Relaxed surfaces of MoAlSi (P3212)

Miller indices refer to the conventional cell with roughly a = 4.7 Å, c = 6.5 Å. A slab's termination, or an adsorbate's site, needn't be the most stable one. Unless it was free, the lattice is the bulk crystal's, which may come from another functional.

A (11-21) slab (12 Al, 12 Mo and 12 Si atoms), relaxed in r2SCAN:
36
Lattice="8.1044 0 0 -3.9655 7.068 0 0 0 21.9995" pbc="T T F"
Al 4.104 4.52 7.262
Al 5.387 1.924 7.541
Si 2.662 2.245 7.579
Mo -2.571 6.956 7.638
Al 0.107 2.218 7.727
Si -0.034 6.429 7.724
Mo -1.471 4.295 7.818
Si 2.976 6.793 7.885
Mo 1.589 4.526 8.03
Mo 4.151 3.058 9.613
Al 2.829 0.722 9.66
Si -2.605 5.351 9.708
Mo 5.323 0.212 9.831
Si -1.423 2.583 9.845
Al -0.083 4.901 9.964
Mo 0.274 0.576 10.053
Si 1.587 2.974 10.126
Al 2.974 5.296 10.174
Al 5.52 3.805 11.826
Si 4.174 1.459 11.874
Mo -1.241 6.209 11.946
Al 6.672 0.946 12.035
Mo -0.062 3.365 12.168
Si 1.341 5.71 12.155
Al 1.603 1.441 12.34
Si 4.332 6.034 12.292
Mo 2.993 3.736 12.387
Mo 5.527 2.22 13.969
Si -1.279 4.539 14.115
Mo 2.858 6.506 14.182
Si -0.124 1.736 14.276
Al 0.273 6.866 14.273
Si 3.012 2.04 14.421
Mo -2.388 6.849 14.362
Al 1.399 4.259 14.458
Al 4.291 4.41 14.738

A (11-21) slab with H added as an adsorbate (12 Al, 1 H, 12 Mo and 12 Si atoms), relaxed in r2SCAN with the first 18 atoms held:
37
Lattice="8.1044 0 0 -3.9655 7.068 0 0 0 21.9995" pbc="T T F"
Al 4.104 4.52 6.012
Al 5.387 1.924 6.291
Si 2.662 2.245 6.329
Mo -2.571 6.956 6.388
Al 0.107 2.218 6.477
Si -0.034 6.429 6.474
Mo -1.471 4.295 6.568
Si 2.976 6.793 6.635
Mo 1.589 4.526 6.78
Al 2.829 0.722 8.41
Mo 4.151 3.058 8.363
Si -2.605 5.351 8.458
Mo 5.323 0.212 8.581
Si -1.423 2.583 8.595
Al -0.083 4.901 8.714
Mo 0.274 0.576 8.803
Si 1.587 2.974 8.876
Al 2.974 5.296 8.924
Si 4.169 1.463 10.624
Al 5.514 3.816 10.564
Mo -1.238 6.205 10.64
Al 6.669 0.954 10.788
Mo -0.063 3.371 10.922
Si 1.332 5.723 10.893
Al 1.607 1.424 11.092
Si 4.346 6.045 11.062
Mo 2.985 3.746 11.161
Mo 5.52 2.223 12.74
Si -1.312 4.59 12.829
Al 0.186 6.86 12.94
Si -0.091 1.777 13.008
Mo 2.82 6.54 12.956
Si 2.979 2.053 13.2
Al 1.37 4.288 13.215
Mo -2.434 6.883 13.163
Al 4.271 4.431 13.514
H 5.585 0.685 13.873

A (11-21) slab with H added as an adsorbate (12 Al, 1 H, 12 Mo and 12 Si atoms), relaxed in r2SCAN with the first 18 atoms held:
37
Lattice="8.1044 0 0 -3.9655 7.068 0 0 0 21.9995" pbc="T T F"
Al 4.104 4.52 6.012
Al 5.387 1.924 6.291
Si 2.662 2.245 6.329
Mo -2.571 6.956 6.388
Al 0.107 2.218 6.477
Si -0.034 6.429 6.474
Mo -1.471 4.295 6.568
Si 2.976 6.793 6.635
Mo 1.589 4.526 6.78
Al 2.829 0.722 8.41
Mo 4.151 3.058 8.363
Si -2.605 5.351 8.458
Mo 5.323 0.212 8.581
Si -1.423 2.583 8.595
Al -0.083 4.901 8.714
Mo 0.274 0.576 8.803
Si 1.587 2.974 8.876
Al 2.974 5.296 8.924
Si 4.162 1.461 10.619
Al 5.498 3.811 10.56
Mo -1.217 6.195 10.637
Al 6.67 0.94 10.784
Mo -0.066 3.356 10.904
Si 1.326 5.741 10.905
Al 1.597 1.397 11.113
Si 4.358 6.04 11.097
Mo 2.959 3.748 11.152
Mo 5.487 2.234 12.703
Si -1.332 4.567 12.774
Si -0.17 1.739 13.007
Mo 2.814 6.524 12.954
Al 0.207 6.909 13.077
Si 2.98 2.086 13.154
Al 1.326 4.311 13.189
Mo -2.402 6.938 13.261
Al 4.263 4.44 13.519
H -1.148 6.724 14.489

A (11-21) slab with H added as an adsorbate (12 Al, 1 H, 12 Mo and 12 Si atoms), relaxed in r2SCAN with the first 18 atoms held:
37
Lattice="8.1044 0 0 -3.9655 7.068 0 0 0 21.9995" pbc="T T F"
Al 4.104 4.52 6.012
Al 5.387 1.924 6.291
Si 2.662 2.245 6.329
Mo -2.571 6.956 6.388
Al 0.107 2.218 6.477
Si -0.034 6.429 6.474
Mo -1.471 4.295 6.568
Si 2.976 6.793 6.635
Mo 1.589 4.526 6.78
Al 2.829 0.722 8.41
Mo 4.151 3.058 8.363
Si -2.605 5.351 8.458
Mo 5.323 0.212 8.581
Si -1.423 2.583 8.595
Al -0.083 4.901 8.714
Mo 0.274 0.576 8.803
Si 1.587 2.974 8.876
Al 2.974 5.296 8.924
Si 4.172 1.464 10.622
Al 5.517 3.81 10.578
Mo -1.237 6.209 10.691
Al 6.663 0.964 10.763
Mo -0.068 3.359 10.901
Si 1.325 5.71 10.903
Al 1.619 1.448 11.099
Mo 2.987 3.749 11.146
Si 4.332 6.051 11.05
Mo 5.538 2.213 12.711
Si -1.236 4.564 12.874
Si -0.133 1.702 13.002
Mo 2.84 6.483 12.971
Al 0.262 6.916 13.009
Mo -2.369 6.879 13.109
Si 2.996 2.086 13.218
Al 1.366 4.239 13.184
Al 4.349 4.422 13.405
H 2.811 5.21 14.273

A (11-21) slab with N added as an adsorbate (12 Al, 12 Mo, 1 N and 12 Si atoms), relaxed in r2SCAN with the first 18 atoms held:
37
Lattice="8.1044 0 0 -3.9655 7.068 0 0 0 21.9995" pbc="T T F"
Al 4.104 4.52 6.012
Al 5.387 1.924 6.291
Si 2.662 2.245 6.329
Mo -2.571 6.956 6.388
Al 0.107 2.218 6.477
Si -0.034 6.429 6.474
Mo -1.471 4.295 6.568
Si 2.976 6.793 6.635
Mo 1.589 4.526 6.78
Al 2.829 0.722 8.41
Mo 4.151 3.058 8.363
Si -2.605 5.351 8.458
Mo 5.323 0.212 8.581
Si -1.423 2.583 8.595
Al -0.083 4.901 8.714
Mo 0.274 0.576 8.803
Si 1.587 2.974 8.876
Al 2.974 5.296 8.924
Si 4.168 1.481 10.622
Al 5.517 3.819 10.567
Mo -1.236 6.21 10.676
Al 6.66 0.927 10.787
Mo -0.065 3.348 10.891
Si 1.305 5.673 10.872
Si 4.349 6.058 11.047
Al 1.625 1.445 11.092
Mo 3.013 3.765 11.191
Mo 5.534 2.227 12.714
Si -1.267 4.539 12.825
Si -0.143 1.77 12.948
Mo 2.881 6.427 13.007
Al 0.282 6.887 12.985
Si 2.983 2.008 13.225
Al 1.315 4.189 13.178
Mo -2.402 6.862 13.191
Al 4.291 4.211 13.622
N 4.271 5.953 14.256

A (11-21) slab with N added as an adsorbate (12 Al, 12 Mo, 1 N and 12 Si atoms), relaxed in r2SCAN with the first 18 atoms held:
37
Lattice="8.1044 0 0 -3.9655 7.068 0 0 0 21.9995" pbc="T T F"
Al 4.104 4.52 6.012
Al 5.387 1.924 6.291
Si 2.662 2.245 6.329
Mo -2.571 6.956 6.388
Al 0.107 2.218 6.477
Si -0.034 6.429 6.474
Mo -1.471 4.295 6.568
Si 2.976 6.793 6.635
Mo 1.589 4.526 6.78
Al 2.829 0.722 8.41
Mo 4.151 3.058 8.363
Si -2.605 5.351 8.458
Mo 5.323 0.212 8.581
Si -1.423 2.583 8.595
Al -0.083 4.901 8.714
Mo 0.274 0.576 8.803
Si 1.587 2.974 8.876
Al 2.974 5.296 8.924
Si 4.18 1.451 10.617
Al 5.526 3.798 10.568
Mo -1.239 6.206 10.74
Al 6.679 0.943 10.776
Mo -0.05 3.325 10.922
Si 1.348 5.702 10.925
Al 1.637 1.443 11.053
Mo 3.007 3.733 11.132
Si 4.316 6.026 11.062
Mo 5.479 2.171 12.684
Si -1.401 4.482 12.876
Mo 2.828 6.557 12.948
Si -0.057 1.722 13.049
Mo -2.308 6.853 13.071
Al 0.279 6.896 13.069
Si 3.025 2.058 13.216
N 0.016 3.508 13.288
Al 1.662 4.331 13.411
Al 4.296 4.446 13.506

A (11-21) slab (12 Al, 12 Mo and 12 Si atoms), relaxed in HSE06+D4 with the first 18 atoms held:
36
Lattice="8.1044 0 0 -3.9655 7.068 0 0 0 21.9995" pbc="T T F"
Al 4.104 4.52 6.012
Al 5.387 1.924 6.291
Si 2.662 2.245 6.329
Mo -2.571 6.956 6.388
Al 0.107 2.218 6.477
Si -0.034 6.429 6.474
Mo -1.471 4.295 6.568
Si 2.976 6.793 6.635
Mo 1.589 4.526 6.78
Al 2.829 0.722 8.41
Mo 4.151 3.058 8.363
Si -2.605 5.351 8.458
Mo 5.323 0.212 8.581
Si -1.423 2.583 8.595
Al -0.083 4.901 8.714
Mo 0.274 0.576 8.803
Si 1.587 2.974 8.876
Al 2.974 5.296 8.924
Al 5.532 3.81 10.542
Si 4.188 1.471 10.575
Mo -1.266 6.238 10.694
Al 6.661 0.931 10.755
Mo -0.069 3.344 10.885
Si 1.341 5.694 10.865
Al 1.619 1.478 11.029
Si 4.308 6.027 11
Mo 3.019 3.733 11.091
Mo 5.538 2.213 12.665
Si -1.275 4.507 12.786
Si -0.125 1.688 12.949
Mo 2.845 6.479 12.874
Mo -2.334 6.824 12.991
Al 0.301 6.861 12.996
Si 3.04 2.015 13.08
Al 1.424 4.237 13.121
Al 4.312 4.409 13.396

A (11-21) slab with H added as an adsorbate (12 Al, 1 H, 12 Mo and 12 Si atoms), relaxed in HSE06+D4 with the first 18 atoms held:
37
Lattice="8.1044 0 0 -3.9655 7.068 0 0 0 21.9995" pbc="T T F"
Al 4.104 4.52 6.012
Al 5.387 1.924 6.291
Si 2.662 2.245 6.329
Mo -2.571 6.956 6.388
Al 0.107 2.218 6.477
Si -0.034 6.429 6.474
Mo -1.471 4.295 6.568
Si 2.976 6.793 6.635
Mo 1.589 4.526 6.78
Al 2.829 0.722 8.41
Mo 4.151 3.058 8.363
Si -2.605 5.351 8.458
Mo 5.323 0.212 8.581
Si -1.423 2.583 8.595
Al -0.083 4.901 8.714
Mo 0.274 0.576 8.803
Si 1.587 2.974 8.876
Al 2.974 5.296 8.924
Al 5.541 3.817 10.536
Si 4.191 1.467 10.578
Mo -1.278 6.236 10.673
Al 6.661 0.935 10.759
Mo -0.063 3.342 10.878
Si 1.333 5.69 10.854
Al 1.638 1.481 11.017
Si 4.301 6.026 11.009
Mo 3.027 3.732 11.099
Mo 5.546 2.209 12.693
Si -1.292 4.514 12.767
Si -0.077 1.701 12.925
Mo 2.814 6.489 12.886
Al 0.251 6.836 12.938
Mo -2.323 6.832 12.985
Si 3.027 2.024 13.109
Al 1.421 4.229 13.129
Al 4.302 4.418 13.423
H 5.639 0.725 13.834

A (11-21) slab with H added as an adsorbate (12 Al, 1 H, 12 Mo and 12 Si atoms), relaxed in HSE06+D4 with the first 18 atoms held:
37
Lattice="8.1044 0 0 -3.9655 7.068 0 0 0 21.9995" pbc="T T F"
Al 4.104 4.52 6.012
Al 5.387 1.924 6.291
Si 2.662 2.245 6.329
Mo -2.571 6.956 6.388
Al 0.107 2.218 6.477
Si -0.034 6.429 6.474
Mo -1.471 4.295 6.568
Si 2.976 6.793 6.635
Mo 1.589 4.526 6.78
Al 2.829 0.722 8.41
Mo 4.151 3.058 8.363
Si -2.605 5.351 8.458
Mo 5.323 0.212 8.581
Si -1.423 2.583 8.595
Al -0.083 4.901 8.714
Mo 0.274 0.576 8.803
Si 1.587 2.974 8.876
Al 2.974 5.296 8.924
Al 5.536 3.812 10.543
Si 4.186 1.475 10.579
Al 6.651 0.954 10.731
Mo -1.267 6.242 10.697
Mo -0.07 3.332 10.866
Si 1.327 5.685 10.866
Al 1.647 1.495 11.044
Si 4.3 6.04 11.004
Mo 3.021 3.74 11.092
Mo 5.55 2.211 12.657
Si -1.234 4.514 12.793
Si -0.134 1.645 12.92
Mo 2.828 6.451 12.912
Mo -2.3 6.833 12.967
Al 0.297 6.919 12.985
Al 1.399 4.198 13.107
Si 3.019 2.078 13.156
Al 4.364 4.415 13.314
H 2.879 5.202 14.223

A (11-21) slab with N added as an adsorbate (12 Al, 12 Mo, 1 N and 12 Si atoms), relaxed in HSE06+D4 with the first 18 atoms held:
37
Lattice="8.1044 0 0 -3.9655 7.068 0 0 0 21.9995" pbc="T T F"
Al 4.104 4.52 6.012
Al 5.387 1.924 6.291
Si 2.662 2.245 6.329
Mo -2.571 6.956 6.388
Al 0.107 2.218 6.477
Si -0.034 6.429 6.474
Mo -1.471 4.295 6.568
Si 2.976 6.793 6.635
Mo 1.589 4.526 6.78
Al 2.829 0.722 8.41
Mo 4.151 3.058 8.363
Si -2.605 5.351 8.458
Mo 5.323 0.212 8.581
Si -1.423 2.583 8.595
Al -0.083 4.901 8.714
Mo 0.274 0.576 8.803
Si 1.587 2.974 8.876
Al 2.974 5.296 8.924
Al 5.525 3.824 10.537
Si 4.181 1.501 10.574
Mo -1.254 6.222 10.676
Al 6.652 0.917 10.754
Si 1.297 5.656 10.817
Mo -0.069 3.335 10.856
Al 1.637 1.47 11.038
Si 4.335 6.053 10.992
Mo 3.028 3.769 11.149
Mo 5.539 2.233 12.66
Si -1.251 4.515 12.766
Si -0.157 1.744 12.879
Al 0.32 6.896 12.937
Mo 2.908 6.412 12.953
Si 3.004 2.001 13.135
Al 1.335 4.185 13.103
Mo -2.363 6.857 13.074
Al 4.317 4.212 13.538
N 4.296 5.958 14.152
